Relaxed crystal structures

Gd2Mo3O12 (P213), relaxed in r2SCAN:
{"group": "P2_13", "cell": {"a": 11.577}, "sites": [["Gd", "4a", 0.3375, 0.3375, 0.3375], ["Gd", "4a", 0.617, 0.617, 0.617], ["Mo", "12b", 0.2016, 0.378, 0.0242], ["O", "12b", 0.2821, 0.2697, 0.953], ["O", "12b", 0.0542, 0.3396, 0.0242], ["O", "12b", 0.2189, 0.5104, 0.9509], ["O", "12b", 0.2499, 0.3905, 0.1681]]}

MoO3 (P213), relaxed in r2SCAN:
{"group": "P2_13", "cell": {"a": 10.33}, "sites": [["Mo", "4a", 0.1054, 0.1054, 0.1054], ["Mo", "12b", 0.115, 0.8811, 0.8383], ["O", "12b", 0.1789, 0.0015, -0.0079], ["O", "12b", 0.8122, -0.0067, -0.0017], ["O", "12b", 0.0656, 0.2416, 0.2552], ["O", "12b", 0.4327, 0.2518, 0.2419]]}

Gd6MoO12 (R-3), relaxed in r2SCAN:
{"group": "R-3", "cell": {"a": 9.885, "c": 9.473}, "sites": [["Mo", "3a", 0, 0, 0], ["Gd", "18f", 0.1215, 0.4104, 0.0219], ["O", "18f", 0.1812, 0.0391, 0.1105], ["O", "18f", 0.1432, 0.4423, 0.2652]]}

MoO3 (P213), relaxed in r2SCAN:
{"group": "P2_13", "cell": {"a": 5.898}, "sites": [["Mo", "4a", 0.188, 0.188, 0.188], ["O", "12b", 0.2608, 0.0861, 0.4595]]}

Gd2MoO6 (I41/acd), relaxed in r2SCAN:
{"group": "I4_1/acd", "origin": 2, "cell": {"a": 5.548, "c": 31.24}, "sites": [["Gd", "16d", 0, 0.25, 0.0373], ["Mo", "8a", 0, 0.25, 0.375], ["O", "16e", 0.2573, 0, 0.25], ["O", "32g", 0.1759, 0.4222, 0.4118]]}

Gd2Mo3O12 (Ia-3d), relaxed in r2SCAN:
{"group": "Ia-3d", "cell": {"a": 13.859}, "sites": [["Gd", "16a", 0, 0, 0], ["Mo", "24d", 0.375, 0, 0.25], ["O", "96h", 0.9494, 0.0375, 0.1536]]}
